Relaxed surfaces of HgAsO3 (P-31m)

Miller indices refer to the conventional cell with roughly a = 4.8 Å, c = 7.6 Å. A slab's termination, or an adsorbate's site, needn't be the most stable one. Unless it was free, the lattice is the bulk crystal's, which may come from another functional.

A (0001) slab (4 As, 4 Hg and 12 O atoms), relaxed in r2SCAN+rVV10:
20
Lattice="4.8467 0 0 -2.4233 4.1973 0 0 0 26.8833" pbc="T T F"
Hg 0 0 7.059
O 1.848 0 8.583
O -0.924 1.601 8.583
O 1.499 2.597 8.583
As 2.423 1.399 9.614
As 0 2.798 9.614
O 3.018 0 10.64
O 0.914 1.584 10.64
O -1.509 2.613 10.64
Hg 0 0 12.167
Hg 0 0 14.716
O 1.829 0 16.243
O -0.914 1.584 16.243
O 1.509 2.613 16.243
As 2.423 1.399 17.269
As 0 2.798 17.269
O 2.998 0 18.301
O 0.924 1.601 18.301
O -1.499 2.597 18.301
Hg 0 0 19.824

A (0001) slab (6 As, 6 Hg and 18 O atoms), relaxed in r2SCAN+rVV10 with the first 10 atoms held:
30
Lattice="4.8467 0 0 -2.4233 4.1973 0 0 0 34.5286" pbc="T T F"
Hg 0 0 14.715
O 1.831 0 16.239
O -0.915 1.586 16.239
O 1.508 2.612 16.239
As 2.423 1.399 17.264
As 0 2.798 17.264
O 3.016 0 18.289
O 0.915 1.586 18.289
O -1.508 2.612 18.289
Hg 0 0 19.813
Hg 0 0 7.059
O 1.848 0 8.583
O -0.924 1.601 8.583
O 1.499 2.597 8.583
As 2.423 1.399 9.614
As 0 2.798 9.614
O 3.018 0 10.64
O 0.914 1.584 10.64
O -1.509 2.613 10.64
Hg 0 0 12.167
Hg 0 0 22.362
O 1.829 0 23.889
O -0.914 1.584 23.889
O 1.509 2.613 23.889
As 2.423 1.399 24.915
As 0 2.798 24.915
O 2.998 0 25.946
O 0.924 1.601 25.946
O -1.499 2.597 25.946
Hg 0 0 27.47
